Relaxed surfaces of MoRh (Pmma)

Miller indices refer to the conventional cell with roughly a = 4.4 Å, b = 2.7 Å, c = 4.8 Å. A slab's termination, or an adsorbate's site, needn't be the most stable one. Unless it was free, the lattice is the bulk crystal's, which may come from another functional.

A (100) slab with N added as an adsorbate (Mo16NRh16), relaxed in RPBE with the first 16 atoms held:
33
Lattice="5.5322 4.8586 0 -5.5322 4.8586 0 0 0 21.2574" pbc="T T F"
Rh -1.383 3.274 6.049
Rh 1.383 3.274 6.049
Rh -1.383 8.133 6.049
Rh 1.383 8.133 6.049
Mo 0 0.81 6.19
Mo -2.766 5.669 6.19
Mo 0 5.669 6.19
Mo 2.766 5.669 6.19
Mo -2.766 4.035 8.171
Mo 0 4.035 8.171
Mo 2.766 4.035 8.171
Mo 0 8.893 8.171
Rh -1.383 1.565 8.301
Rh 1.383 1.565 8.301
Rh -1.383 6.424 8.301
Rh 1.383 6.424 8.301
Rh 1.383 3.295 10.433
Rh -1.372 3.298 10.452
Rh 1.383 8.149 10.462
Rh -1.394 8.156 10.452
Mo 0.009 0.835 10.566
Mo -2.775 5.693 10.566
Mo -0.003 5.687 10.596
Mo 2.769 5.687 10.596
Mo -2.664 4.081 12.637
Mo 0.061 4.057 12.58
Mo 2.705 4.057 12.58
Mo -0.102 8.94 12.637
Rh -1.358 1.569 12.692
Rh 1.383 1.66 12.677
Rh -1.408 6.428 12.692
Rh 1.383 6.395 12.762
N 1.383 8.278 13.654

A (100) slab with N added as an adsorbate (Mo16NRh16), relaxed in RPBE with the first 16 atoms held:
33
Lattice="5.5322 4.8586 0 -5.5322 4.8586 0 0 0 21.2574" pbc="T T F"
Rh -1.383 3.274 6.049
Rh 1.383 3.274 6.049
Rh -1.383 8.133 6.049
Rh 1.383 8.133 6.049
Mo 0 0.81 6.19
Mo -2.766 5.669 6.19
Mo 0 5.669 6.19
Mo 2.766 5.669 6.19
Mo -2.766 4.035 8.171
Mo 0 4.035 8.171
Mo 2.766 4.035 8.171
Mo 0 8.893 8.171
Rh -1.383 1.565 8.301
Rh 1.383 1.565 8.301
Rh -1.383 6.424 8.301
Rh 1.383 6.424 8.301
Rh -1.403 3.294 10.424
Rh 1.383 8.137 10.448
Rh -1.363 8.152 10.424
Rh 1.383 3.304 10.498
Mo -0.001 0.832 10.573
Mo -2.765 5.691 10.573
Mo -0.013 5.7 10.59
Mo 2.779 5.7 10.59
Mo -0.061 4.031 12.645
Mo 2.827 4.031 12.645
Mo -2.823 4.059 12.579
Mo 0.056 8.918 12.579
Rh 1.383 1.547 12.699
Rh -1.358 1.623 12.688
Rh -1.408 6.482 12.688
Rh 1.383 6.513 12.742
N 1.383 4.679 13.737

A (100) slab with O added as an adsorbate (Mo16ORh16), relaxed in RPBE with the first 16 atoms held:
33
Lattice="5.5322 4.8586 0 -5.5322 4.8586 0 0 0 21.2574" pbc="T T F"
Rh -1.383 3.274 6.049
Rh 1.383 3.274 6.049
Rh -1.383 8.133 6.049
Rh 1.383 8.133 6.049
Mo 0 0.81 6.19
Mo -2.766 5.669 6.19
Mo 0 5.669 6.19
Mo 2.766 5.669 6.19
Mo -2.766 4.035 8.171
Mo 0 4.035 8.171
Mo 2.766 4.035 8.171
Mo 0 8.893 8.171
Rh -1.383 1.565 8.301
Rh 1.383 1.565 8.301
Rh -1.383 6.424 8.301
Rh 1.383 6.424 8.301
Rh 1.383 8.16 10.441
Rh -1.386 3.302 10.463
Rh 1.383 3.294 10.46
Rh -1.38 8.16 10.463
Mo 0.005 0.833 10.589
Mo -2.771 5.691 10.589
Mo 0.008 5.695 10.571
Mo 2.758 5.695 10.571
Mo -2.79 4.058 12.569
Mo -0.083 4.093 12.625
Mo 2.849 4.093 12.625
Mo 0.024 8.917 12.569
Rh -1.403 1.561 12.692
Rh -1.363 6.42 12.692
Rh 1.383 6.526 12.676
Rh 1.383 1.494 12.774
O 1.383 3.448 13.781

A (100) slab with O added as an adsorbate (Mo16ORh16), relaxed in RPBE with the first 16 atoms held:
33
Lattice="5.5322 4.8586 0 -5.5322 4.8586 0 0 0 21.2574" pbc="T T F"
Rh -1.383 3.274 6.049
Rh 1.383 3.274 6.049
Rh -1.383 8.133 6.049
Rh 1.383 8.133 6.049
Mo 0 0.81 6.19
Mo -2.766 5.669 6.19
Mo 0 5.669 6.19
Mo 2.766 5.669 6.19
Mo -2.766 4.035 8.171
Mo 0 4.035 8.171
Mo 2.766 4.035 8.171
Mo 0 8.893 8.171
Rh -1.383 1.565 8.301
Rh 1.383 1.565 8.301
Rh -1.383 6.424 8.301
Rh 1.383 6.424 8.301
Rh -1.388 3.299 10.438
Rh -1.378 8.158 10.438
Rh 1.383 3.302 10.486
Rh 1.383 8.134 10.476
Mo 0.002 0.831 10.562
Mo -2.768 5.69 10.562
Mo -0.009 5.697 10.586
Mo 2.776 5.697 10.586
Mo -2.752 4.051 12.559
Mo -0.017 4.084 12.649
Mo 2.784 4.084 12.649
Mo -0.014 8.91 12.559
Rh 1.383 1.532 12.688
Rh -1.347 1.63 12.676
Rh -1.418 6.488 12.676
Rh 1.383 6.532 12.742
O 1.383 4.642 13.955
